Relaxed structures: Fm-3m NaF(100) on P-1 HfZrO4(001) [baddeleyite (001)]

5 cells of NaF(100) on 2 of HfZrO4(001), with [031] along [1-10]; the film is strained by +2.2% and +0.7% in the plane and −0.3% along its normal. The learned potential PET-MAD placed the film on the substrate, for up to three pairs of terminations. DFT then relaxed up to 6 Å on each side of the interface, with the rest of the substrate held and the rest of the film rigid, and the same atoms of each slab alone.

The interface (40 F, 16 Hf, 40 Na, 64 O and 16 Zr atoms), relaxed in r2SCAN+rVV10:
176
Lattice="-5.1058 5.1936 0 -5.1307 -5.1936 0 0 0 51.84" pbc="T T F"
O -7.01 -1.061 6.68
O -1.892 -1.061 6.68
O -4.662 -3.581 7
O -4.649 1.612 7
Hf -3.125 -2.327 7.604
Hf -3.113 2.866 7.604
Zr -5.858 0.219 7.808
Zr -0.74 0.219 7.808
O -4.362 -1.016 8.344
O -4.349 4.178 8.344
O -7.433 1.336 8.74
O -2.315 1.336 8.74
O -7.093 -1.351 9.262
O -1.974 -1.351 9.262
O -5.138 -4.221 9.779
O -5.126 0.973 9.779
Zr -8.574 -0.189 10.173
Zr -3.456 -0.189 10.173
Hf -6.318 -2.779 10.556
Hf -6.305 2.415 10.556
O -4.654 -1.647 10.92
O -4.642 3.546 10.92
O -7.881 1.329 11.506
O -2.763 1.329 11.506
O -7.433 -1.22 11.823
O -2.314 -1.22 11.823
O -5.581 -3.424 12.494
O -5.569 1.769 12.494
Hf -3.854 -2.354 12.771
Hf -3.841 2.839 12.771
Zr -6.75 0.25 13.199
Zr -1.632 0.25 13.199
O -5.022 -0.838 13.474
O -5.01 4.355 13.474
O -8.329 1.379 14.187
O -3.211 1.379 14.187
O -7.831 -1.323 14.403
O -2.713 -1.323 14.403
O -6.02 0.894 15.115
O -0.902 0.894 15.115
Zr -9.411 -0.194 15.39
Zr -4.292 -0.194 15.39
Hf -7.201 -2.783 15.818
Hf -7.189 2.41 15.818
O -5.474 -1.713 16.095
O -5.461 3.48 16.095
O -8.753 1.296 16.799
O -3.635 1.296 16.799
O -8.27 -1.251 17.015
O -3.152 -1.251 17.015
O -6.444 -3.435 17.718
O -6.431 1.758 17.718
Hf -4.716 -2.366 17.995
Hf -4.704 2.828 17.995
Zr -7.612 0.239 18.423
Zr -2.494 0.239 18.423
O -5.885 -0.85 18.698
O -5.872 4.344 18.698
O -4.086 -3.826 19.41
O -4.074 1.368 19.41
O -8.694 -1.334 19.627
O -3.575 -1.334 19.627
O -6.883 0.883 20.339
O -1.764 0.883 20.339
Zr -5.155 -0.206 20.614
Zr -5.142 4.988 20.614
Hf -2.945 -2.794 21.042
Hf -2.933 2.399 21.042
O -6.336 -1.725 21.319
O -6.324 3.469 21.319
O -4.505 -3.914 21.988
O -4.489 1.287 22.028
O -4.002 3.93 22.211
O -4.021 -1.251 22.305
O -7.274 1.725 22.906
O -2.152 1.686 22.961
Hf -5.59 -2.373 23.204
Hf -5.57 2.825 23.246
Zr -8.456 0.197 23.572
Zr -3.382 0.262 23.762
O -6.758 -0.893 23.913
O -1.746 -0.998 24.105
O -4.886 -3.847 24.529
O -4.921 1.411 24.629
O -4.351 3.912 24.8
O -4.523 -1.362 25.016
O -7.608 1.033 25.492
O -2.637 0.849 25.731
Zr -0.81 -0.075 25.82
Zr -6.21 -0.355 25.931
Hf -3.77 -2.869 26.159
Hf -4.056 2.391 26.407
O -7.438 -1.684 26.769
O -5.666 3.554 26.985
O -5.001 -3.957 27.122
O -5.082 0.696 27.14
F -3.136 -1.989 27.848
Na -3.389 0.101 28.81
F -4.017 2.373 28.752
Na -5.034 4.495 28.993
Na -7.199 -1.919 29.106
Na -6.158 1.058 29.102
Na -4.533 -3.134 29.276
F -8.205 0.277 29.32
F -5.24 -1.012 29.425
F -1.404 0.978 29.388
F -6.241 1.254 31.425
Na -4.17 2.183 31.43
F -5.25 4.213 31.393
F -4.234 -3.023 31.531
F -7.319 -1.967 31.516
Na -8.296 0.114 31.497
F -3.252 0.079 31.533
Na -1.217 1.112 31.533
Na -2.219 -1.934 31.567
Na -5.276 -0.927 31.563
Na -4.251 -3.013 33.791
Na -7.316 -1.975 33.785
F -2.191 -1.964 33.795
F -5.275 -0.926 33.806
F -8.32 0.113 33.773
Na -3.226 0.115 33.796
F -1.162 1.129 33.791
Na -6.271 1.162 33.764
F -4.23 2.19 33.766
Na -5.234 4.255 33.753
F -4.244 -3.008 36.061
F -7.312 -1.969 36.061
Na -2.194 -1.969 36.061
Na -5.262 -0.931 36.061
Na -8.331 0.108 36.061
F -3.212 0.108 36.061
F -6.281 1.147 36.061
Na -1.163 1.147 36.061
Na -4.231 2.186 36.061
F -5.25 4.263 36.061
Na -4.244 -3.008 38.328
Na -7.312 -1.969 38.328
F -2.194 -1.969 38.328
F -5.262 -0.931 38.328
F -8.331 0.108 38.328
Na -3.212 0.108 38.328
Na -6.281 1.147 38.328
F -1.163 1.147 38.328
F -4.231 2.186 38.328
Na -5.25 4.263 38.328
F -4.244 -3.008 40.595
F -7.312 -1.969 40.595
Na -2.194 -1.969 40.595
Na -5.262 -0.931 40.595
Na -8.331 0.108 40.595
F -3.212 0.108 40.595
F -6.281 1.147 40.595
Na -1.163 1.147 40.595
Na -4.231 2.186 40.595
F -5.25 4.263 40.595
Na -4.238 -3.005 42.879
Na -7.307 -1.966 42.879
F -2.188 -1.966 42.874
F -5.256 -0.927 42.874
F -8.325 0.112 42.874
Na -3.207 0.111 42.879
Na -6.275 1.15 42.879
F -1.157 1.15 42.874
F -4.225 2.189 42.874
Na -5.244 4.266 42.879
Na -2.195 -1.971 45.144
Na -5.263 -0.932 45.144
Na -8.332 0.106 45.144
Na -1.163 1.145 45.144
Na -4.232 2.184 45.144
F -4.243 -3.009 45.176
F -7.312 -1.971 45.176
F -3.212 0.107 45.176
F -6.281 1.145 45.176
F -5.25 4.261 45.176

The strained slab of Fm-3m NaF(100) alone (40 F and 40 Na atoms), relaxed in r2SCAN+rVV10:
80
Lattice="-5.1058 5.1936 0 -5.1307 -5.1936 0 0 0 30.24" pbc="T T F"
F -2.2 -1.974 7.133
F -5.268 -0.938 7.131
F -8.336 0.101 7.132
F -1.167 1.141 7.132
F -4.237 2.177 7.132
Na -4.249 -3.014 7.162
Na -7.319 -1.976 7.164
Na -3.218 0.104 7.164
Na -6.286 1.14 7.163
Na -5.255 4.255 7.163
F -4.249 -3.013 9.436
F -7.318 -1.975 9.437
Na -2.201 -1.976 9.431
Na -5.268 -0.939 9.431
Na -8.338 0.103 9.43
F -3.217 0.103 9.438
F -6.286 1.141 9.436
Na -1.17 1.141 9.431
Na -4.239 2.178 9.434
F -5.256 4.259 9.436
Na -4.249 -3.014 11.714
Na -7.318 -1.974 11.716
F -2.197 -1.975 11.715
F -5.266 -0.935 11.715
F -8.334 0.102 11.716
Na -3.217 0.102 11.717
Na -6.287 1.141 11.715
F -1.166 1.143 11.716
F -4.235 2.182 11.713
Na -5.255 4.256 11.715
F -4.248 -3.011 13.994
F -7.317 -1.972 13.994
Na -2.198 -1.972 13.994
Na -5.267 -0.933 13.994
Na -8.335 0.105 13.994
F -3.217 0.105 13.994
F -6.285 1.144 13.994
Na -1.167 1.144 13.994
Na -4.236 2.183 13.994
F -5.254 4.26 13.994
Na -4.248 -3.011 16.261
Na -7.317 -1.972 16.261
F -2.198 -1.972 16.261
F -5.267 -0.933 16.261
F -8.335 0.105 16.261
Na -3.217 0.105 16.261
Na -6.285 1.144 16.261
F -1.167 1.144 16.261
F -4.236 2.183 16.261
Na -5.254 4.26 16.261
F -4.248 -3.011 18.528
F -7.317 -1.972 18.528
Na -2.198 -1.972 18.528
Na -5.267 -0.933 18.528
Na -8.335 0.105 18.528
F -3.217 0.105 18.528
F -6.285 1.144 18.528
Na -1.167 1.144 18.528
Na -4.236 2.183 18.528
F -5.254 4.26 18.528
Na -4.243 -3.008 20.812
Na -7.311 -1.969 20.812
F -2.192 -1.969 20.807
F -5.261 -0.93 20.807
F -8.329 0.109 20.807
Na -3.212 0.108 20.812
Na -6.28 1.147 20.812
F -1.161 1.147 20.807
F -4.23 2.186 20.807
Na -5.249 4.263 20.812
F -4.248 -3.012 23.109
F -7.316 -1.974 23.109
Na -2.199 -1.974 23.077
Na -5.268 -0.935 23.077
Na -8.336 0.103 23.077
F -3.217 0.104 23.109
F -6.285 1.142 23.109
Na -1.168 1.142 23.077
Na -4.237 2.181 23.077
F -5.254 4.259 23.109

The interface (40 F, 16 Hf, 40 Na, 64 O and 16 Zr atoms), relaxed in r2SCAN+rVV10:
176
Lattice="-5.1058 5.1936 0 -5.1307 -5.1936 0 0 0 51.84" pbc="T T F"
O -7.438 -1.474 6.689
O -2.32 -1.474 6.689
O -5.143 -4.119 7.031
O -5.13 1.075 7.031
Zr -8.68 -0.184 7.585
Zr -3.561 -0.184 7.585
Hf -6.309 -2.714 7.866
Hf -6.297 2.479 7.866
O -4.774 -1.516 8.347
O -4.761 3.677 8.347
O -7.875 1.356 8.755
O -2.757 1.356 8.755
O -7.499 -1.195 9.259
O -2.381 -1.195 9.259
O -5.559 -3.468 9.795
O -5.547 1.725 9.795
Hf -3.865 -2.338 10.17
Hf -3.852 2.856 10.17
Zr -6.73 0.26 10.552
Zr -1.612 0.26 10.552
O -5.064 -0.885 10.915
O -5.051 4.308 10.915
O -8.319 1.36 11.511
O -3.2 1.36 11.511
O -7.856 -1.332 11.821
O -2.737 -1.332 11.821
O -6.02 0.894 12.507
O -0.902 0.894 12.507
Zr -9.411 -0.194 12.782
Zr -4.292 -0.194 12.782
Hf -7.201 -2.783 13.21
Hf -7.189 2.41 13.21
O -5.474 -1.713 13.487
O -5.461 3.48 13.487
O -8.753 1.296 14.191
O -3.635 1.296 14.191
O -8.27 -1.251 14.406
O -3.152 -1.251 14.406
O -6.444 -3.435 15.11
O -6.431 1.758 15.11
Hf -4.716 -2.366 15.387
Hf -4.704 2.828 15.387
Zr -7.612 0.239 15.815
Zr -2.494 0.239 15.815
O -5.885 -0.85 16.09
O -5.872 4.344 16.09
O -4.086 -3.826 16.802
O -4.074 1.368 16.802
O -8.694 -1.334 17.018
O -3.575 -1.334 17.018
O -6.883 0.883 17.731
O -1.764 0.883 17.731
Zr -5.155 -0.206 18.006
Zr -5.142 4.988 18.006
Hf -2.945 -2.794 18.434
Hf -2.933 2.399 18.434
O -6.336 -1.725 18.711
O -6.324 3.469 18.711
O -4.51 -3.909 19.415
O -4.497 1.284 19.415
O -4.014 -1.262 19.63
O -4.002 3.932 19.63
O -7.294 1.747 20.334
O -2.175 1.747 20.334
Hf -5.579 -2.377 20.611
Hf -5.566 2.817 20.611
Zr -8.475 0.228 21.039
Zr -3.357 0.228 21.039
O -6.747 -0.861 21.314
O -1.629 -0.861 21.314
O -4.941 -3.847 22.022
O -4.938 1.349 21.993
O -4.426 3.849 22.205
O -4.452 -1.353 22.32
O -2.604 0.897 22.911
O -7.727 0.94 22.975
Zr -6.033 -0.217 23.225
Zr -0.89 -0.209 23.248
Hf -3.804 2.4 23.578
Hf -3.833 -2.83 23.768
O -7.24 -1.697 23.916
O -2.203 -1.589 24.104
O -5.319 1.279 24.538
O -5.365 -3.956 24.617
O -4.801 3.873 24.783
O -5.004 -1.226 25.032
O -2.971 1.575 25.51
O -8.163 1.794 25.737
Hf -6.341 2.722 25.777
Hf -6.732 -2.212 25.908
Zr -4.207 0.238 26.23
Zr -9.657 0.302 26.429
O -7.949 -0.931 26.802
O -1.099 -0.844 26.882
O -5.594 -3.216 27.12
O -5.493 1.356 27.119
F -3.762 -0.746 27.966
F -9.413 0.443 28.72
Na -7.285 1.272 28.704
Na -1.505 -0.407 29.048
Na -8.58 -1.597 29.115
Na -5.668 -2.606 29.223
Na -4.673 0.806 29.378
F -2.569 1.564 29.379
F -6.458 -0.581 29.465
F -5.715 2.778 29.478
F -5.517 -2.591 31.517
F -1.524 -0.425 31.531
Na -9.66 0.529 31.53
F -8.675 -1.5 31.568
Na -6.632 -0.459 31.607
F -4.553 0.546 31.616
F -7.686 1.624 31.564
Na -2.519 1.636 31.586
Na -5.629 2.676 31.615
Na -3.524 -1.506 31.66
F -4.593 -4.623 33.844
Na -5.6 -2.55 33.845
Na -8.682 -1.501 33.856
F -3.554 -1.498 33.878
F -6.623 -0.472 33.863
Na -1.506 -0.446 33.853
Na -4.578 0.586 33.872
Na -7.654 1.604 33.857
F -2.522 1.626 33.86
F -5.61 2.66 33.867
Na -4.592 -4.615 36.139
F -5.611 -2.538 36.139
F -8.68 -1.499 36.139
Na -3.561 -1.499 36.139
Na -6.63 -0.461 36.139
F -1.512 -0.46 36.139
F -4.58 0.578 36.139
F -7.648 1.617 36.139
Na -2.53 1.617 36.139
Na -5.599 2.656 36.139
F -4.592 -4.615 38.406
Na -5.611 -2.538 38.406
Na -8.68 -1.499 38.406
F -3.561 -1.499 38.406
F -6.63 -0.461 38.406
Na -1.512 -0.46 38.406
Na -4.58 0.578 38.406
Na -7.648 1.617 38.406
F -2.53 1.617 38.406
F -5.599 2.656 38.406
Na -4.592 -4.615 40.673
F -5.611 -2.538 40.673
F -8.68 -1.499 40.673
Na -3.561 -1.499 40.673
Na -6.63 -0.461 40.673
F -1.512 -0.46 40.673
F -4.58 0.578 40.673
F -7.648 1.617 40.673
Na -2.53 1.617 40.673
Na -5.599 2.656 40.673
F -4.586 -4.612 42.951
Na -5.606 -2.534 42.956
Na -8.674 -1.496 42.956
F -3.555 -1.496 42.951
F -6.624 -0.457 42.951
Na -1.506 -0.457 42.956
Na -4.574 0.582 42.956
Na -7.643 1.62 42.956
F -2.524 1.62 42.951
F -5.593 2.659 42.951
Na -4.593 -4.617 45.221
Na -3.562 -1.501 45.221
Na -6.631 -0.462 45.221
Na -2.531 1.615 45.221
Na -5.599 2.654 45.221
F -5.611 -2.539 45.254
F -8.679 -1.501 45.254
F -1.511 -0.462 45.254
F -4.58 0.577 45.254
F -7.648 1.616 45.254
